Relaxed structures from a DFT study of one Bi atom on free-standing monolayer GaSe with one Se vacancy in the upper face

They can include metastable forms and reference structures, such as a clean host or a free molecule. Learned potentials proposed many of the starting structures, and made any amorphous part.

A slab (BiGa32Se31, net moment 1 μB), relaxed in r2SCAN+rVV10:
64
Lattice="15.0029 0 0 -7.5014 12.9929 0 0 0 19" pbc="T T F"
Se -0.001 0.198 6.619
Se -1.923 3.409 6.583
Se 1.919 3.409 6.583
Se -3.688 12.943 6.702
Se 3.686 12.943 6.703
Se 7.5 0.001 6.753
Se 5.64 3.271 6.784
Se 9.359 3.271 6.784
Se -0.001 6.57 6.777
Se 3.819 6.598 6.862
Se 7.5 6.562 6.909
Se 11.182 6.598 6.861
Se -1.911 9.769 6.859
Se 1.908 9.77 6.86
Se 5.694 9.833 6.99
Se 9.305 9.832 6.988
Ga 1.983 1.24 7.706
Ga 13.017 1.241 7.706
Ga -0.002 4.353 7.815
Ga 5.629 1.079 7.909
Ga 9.37 1.079 7.909
Ga 3.753 4.374 7.903
Ga 11.247 4.374 7.903
Ga 7.5 4.348 7.974
Ga -1.881 7.599 7.985
Ga 1.878 7.599 7.986
Ga -0.002 10.853 7.961
Ga 7.5 11.149 7.993
Ga 5.66 7.64 8.119
Ga 9.341 7.639 8.119
Ga -3.764 10.87 8.054
Ga 3.761 10.871 8.055
Ga 2.062 1.085 10.114
Ga 12.938 1.086 10.115
Ga 5.65 1.048 10.346
Ga 9.349 1.049 10.346
Ga -0.002 4.259 10.258
Ga 3.711 4.264 10.334
Ga 11.288 4.264 10.334
Ga 7.499 4.308 10.401
Ga -1.868 7.537 10.409
Ga 1.865 7.537 10.409
Ga -0.002 10.809 10.384
Bi 7.5 12.396 10.433
Ga -3.774 10.797 10.505
Ga 3.77 10.797 10.506
Ga 5.612 7.529 10.551
Ga 9.388 7.529 10.551
Se 1.827 3.129 11.437
Se 13.172 3.129 11.438
Se 3.762 0.032 11.529
Se 11.237 0.033 11.528
Se 5.604 3.21 11.502
Se 9.394 3.21 11.502
Se -0.001 6.392 11.507
Se -0.002 12.976 11.538
Se 3.694 6.371 11.561
Se 11.306 6.371 11.561
Se -1.837 9.711 11.564
Se 1.833 9.711 11.564
Se 7.5 6.422 11.657
Se -5.335 9.507 11.951
Se 5.33 9.507 11.952
Ga 7.5 10.631 12.417

A slab (BiGa32Se31, net moment 1 μB), relaxed in r2SCAN+rVV10:
64
Lattice="15.0029 0 0 -7.5014 12.9929 0 0 0 19" pbc="T T F"
Bi 7.236 11.328 6.458
Se 5.361 9.6 7.285
Se 1.885 3.348 7.417
Se -1.944 3.39 7.431
Se 3.665 12.986 7.353
Se 3.763 6.497 7.523
Se -3.775 12.833 7.547
Se 5.593 3.18 7.602
Se 9.367 3.225 7.606
Se 7.564 6.45 7.586
Se -0.052 6.499 7.626
Se 11.185 6.57 7.628
Se 1.766 9.728 7.561
Se -0.053 12.937 7.562
Se -2.05 9.72 7.707
Se -0.034 0.231 8.358
Ga 3.692 10.878 8.598
Ga 5.583 0.987 8.745
Ga 9.352 1.013 8.686
Ga 12.704 1.344 8.741
Ga -0.015 4.28 8.693
Ga 7.474 4.275 8.746
Ga 3.723 4.35 8.703
Ga 11.24 4.378 8.738
Ga 5.67 7.519 8.681
Ga 1.874 7.56 8.706
Se 8.941 9.813 8.652
Ga 2.298 1.373 8.824
Ga -1.923 7.555 8.835
Ga -0.088 10.79 8.762
Ga 9.345 7.411 8.986
Ga -3.806 10.855 9.024
Ga 7.886 10.547 10.938
Ga 7.545 12.883 10.942
Ga 3.853 10.809 11.041
Ga 9.393 0.984 11.128
Ga 12.965 1.046 11.148
Ga 0.018 4.214 11.148
Ga 3.737 4.297 11.144
Ga 1.916 7.525 11.125
Ga 5.673 7.49 11.118
Ga 5.606 0.993 11.191
Ga 2.07 1.119 11.24
Ga 7.506 4.269 11.173
Ga 11.314 4.269 11.186
Ga 0.037 10.772 11.191
Ga -1.867 7.512 11.267
Ga 9.459 7.371 11.406
Ga -3.649 10.801 11.446
Se 5.794 9.702 12.064
Se 1.989 9.702 12.23
Se 5.616 3.188 12.282
Se 9.402 3.163 12.269
Se 0.06 6.41 12.284
Se 3.79 6.47 12.286
Se 0.018 12.944 12.318
Se 13.152 3.173 12.356
Se 1.911 3.269 12.392
Se 7.459 6.384 12.416
Se 3.697 12.881 12.353
Se -3.646 6.343 12.506
Se -5.511 9.576 12.503
Se -1.745 9.66 12.467
Se -3.672 12.991 12.542

A slab (BiGa32Se31, net moment 1 μB), relaxed in r2SCAN+rVV10:
64
Lattice="15.0029 0 0 -7.5014 12.9929 0 0 0 19" pbc="T T F"
Bi 5.446 11.782 5.535
Se -7.469 12.991 8.453
Se 7.528 0 8.72
Se -1.846 3.249 8.678
Se 1.902 3.249 8.685
Se 5.656 3.246 8.707
Se 9.399 3.244 8.705
Se -3.727 6.49 8.717
Se 0.027 6.499 8.678
Se 3.781 6.489 8.72
Se 7.527 6.488 8.705
Se -5.593 9.74 8.678
Se -1.842 9.737 8.677
Se 1.894 9.735 8.672
Se 5.645 9.731 8.68
Se -3.719 12.985 8.685
Se 3.766 12.986 8.68
Ga 1.838 1.041 9.761
Ga 13.221 1.039 9.752
Ga 0.027 4.339 9.837
Ga -3.713 10.817 9.837
Ga 3.763 10.815 9.831
Ga 7.528 10.9 9.752
Ga 5.641 1.08 9.862
Ga 9.411 1.083 9.868
Ga 3.773 4.315 9.862
Ga 7.529 4.327 9.871
Ga 11.284 4.313 9.857
Ga -1.84 7.579 9.851
Ga 1.894 7.579 9.852
Ga 5.661 7.578 9.868
Ga 9.394 7.585 9.857
Ga 0.027 10.814 9.852
Ga 1.649 0.932 12.211
Ga 13.425 0.913 12.203
Ga 7.521 11.141 12.203
Ga 5.609 1.081 12.293
Ga 9.446 1.083 12.296
Ga 0.027 4.319 12.265
Ga 3.758 4.287 12.293
Ga 7.531 4.328 12.306
Ga 11.301 4.282 12.288
Ga -1.842 7.578 12.284
Ga 1.895 7.578 12.286
Ga 5.679 7.609 12.297
Ga 9.377 7.616 12.288
Ga -3.73 10.827 12.265
Ga 0.026 10.815 12.286
Ga 3.781 10.825 12.26
Se 3.648 0.004 13.386
Se 11.412 0.003 13.376
Se -1.789 3.116 13.375
Se 1.845 3.127 13.386
Se -3.725 6.491 13.422
Se 0.026 6.478 13.445
Se 3.775 6.491 13.431
Se -1.862 9.746 13.445
Se 1.914 9.747 13.444
Se -5.68 9.856 13.374
Se 5.726 9.852 13.376
Se 0.025 12.987 13.431
Se 5.645 3.239 13.462
Se 9.416 3.241 13.465
Se 7.532 6.504 13.465

A slab (BiGa32Se31, net moment 1 μB), relaxed in r2SCAN+rVV10:
64
Lattice="15.0029 0 0 -7.5014 12.9929 0 0 0 19" pbc="T T F"
Bi 13.54 1.97 6.267
Se -1.939 4.372 7.254
Se 7.673 12.677 7.677
Se 1.801 3.229 7.811
Se 9.393 3.232 7.843
Se 7.524 0.011 7.91
Se 5.619 3.243 7.887
Se 3.751 6.494 7.936
Se 7.515 6.491 7.938
Se 0.105 6.729 7.905
Se -5.599 9.696 7.933
Se 5.626 9.667 7.94
Se -1.855 9.819 7.893
Se 1.903 9.765 7.901
Se 3.731 12.841 7.925
Se -3.724 12.987 7.887
Se -3.833 6.688 7.977
Ga 13.279 0.992 8.746
Ga 1.81 1.01 8.93
Ga 11.251 4.424 8.908
Ga -0.048 4.49 8.857
Ga 9.425 1.069 9.033
Ga 3.701 4.298 9.018
Ga 7.513 4.311 9.045
Ga 5.635 1.083 9.051
Ga 5.635 7.526 9.112
Ga -1.852 7.683 9.06
Ga 1.949 7.671 9.127
Ga 3.754 10.741 9.118
Ga 7.529 10.72 9.062
Ga -3.744 10.833 9.074
Ga 0.038 10.844 9.077
Ga 9.31 7.632 9.174
Ga 13.466 0.935 11.241
Ga -0.046 4.343 11.309
Ga 1.568 0.917 11.367
Ga 11.321 4.277 11.356
Ga 5.588 1.078 11.479
Ga 9.452 1.077 11.453
Ga 3.717 4.277 11.452
Ga 7.513 4.314 11.483
Ga -1.859 7.628 11.481
Ga 1.912 7.613 11.542
Ga 5.654 7.571 11.548
Ga -3.757 10.836 11.506
Ga 0.029 10.831 11.516
Ga 3.781 10.784 11.532
Ga 7.51 10.997 11.482
Ga 9.323 7.617 11.581
Se 11.461 0.03 12.487
Se 1.757 3.15 12.467
Se 13.197 3.115 12.456
Se 3.599 0.036 12.567
Se 7.53 0.026 12.625
Se 5.611 3.238 12.631
Se 9.445 3.252 12.576
Se -3.724 6.46 12.566
Se 0 6.462 12.577
Se 3.75 6.448 12.666
Se 7.498 6.453 12.722
Se -5.661 9.841 12.697
Se -1.871 9.775 12.678
Se 1.89 9.766 12.733
Se 5.703 9.796 12.684

A slab (Ga32Se31), relaxed in r2SCAN+rVV10:
63
Lattice="15.0029 0 0 -7.5014 12.9929 0 0 0 19" pbc="T T F"
Se -0.002 0.002 7.003
Se -1.874 3.256 7.222
Se 1.87 3.256 7.223
Se 5.626 3.25 7.241
Se 9.373 3.25 7.241
Se -0.002 6.507 7.219
Se 7.5 6.495 7.241
Se -5.621 9.745 7.224
Se -1.871 9.743 7.219
Se 1.867 9.743 7.219
Se 5.617 9.745 7.224
Se -3.75 12.989 7.224
Se 3.746 12.989 7.224
Se 7.5 0.004 7.258
Se 3.75 6.497 7.257
Se 11.249 6.497 7.257
Ga 1.806 1.047 8.302
Ga 13.193 1.047 8.302
Ga 7.5 10.907 8.295
Ga 5.611 1.085 8.399
Ga 9.388 1.085 8.398
Ga -0.002 4.347 8.379
Ga 3.744 4.32 8.398
Ga 7.5 4.331 8.405
Ga 11.256 4.32 8.398
Ga -1.869 7.586 8.394
Ga 1.865 7.586 8.394
Ga 5.632 7.589 8.398
Ga 9.367 7.589 8.398
Ga -3.74 10.823 8.38
Ga -0.002 10.819 8.394
Ga 3.737 10.823 8.38
Ga 7.499 11.122 10.747
Ga 1.595 0.93 10.752
Ga 13.404 0.93 10.752
Ga 5.575 1.085 10.829
Ga 9.425 1.085 10.829
Ga -0.002 4.328 10.807
Ga 3.726 4.289 10.828
Ga 7.5 4.33 10.84
Ga 11.273 4.289 10.828
Ga -1.871 7.585 10.827
Ga 1.867 7.585 10.827
Ga 5.649 7.617 10.828
Ga 9.35 7.617 10.828
Ga -3.758 10.833 10.808
Ga -0.002 10.822 10.827
Ga 3.754 10.833 10.807
Se 3.611 0.012 11.92
Se 11.388 0.012 11.92
Se 1.815 3.131 11.921
Se 13.184 3.131 11.921
Se 5.699 9.854 11.922
Se 9.3 9.854 11.922
Se 7.5 0.004 11.965
Se 5.614 3.243 11.997
Se 9.386 3.243 11.997
Se -0.002 6.486 11.988
Se 3.75 6.496 11.965
Se 7.5 6.507 11.997
Se 11.249 6.496 11.965
Se -1.889 9.754 11.988
Se 1.886 9.754 11.988
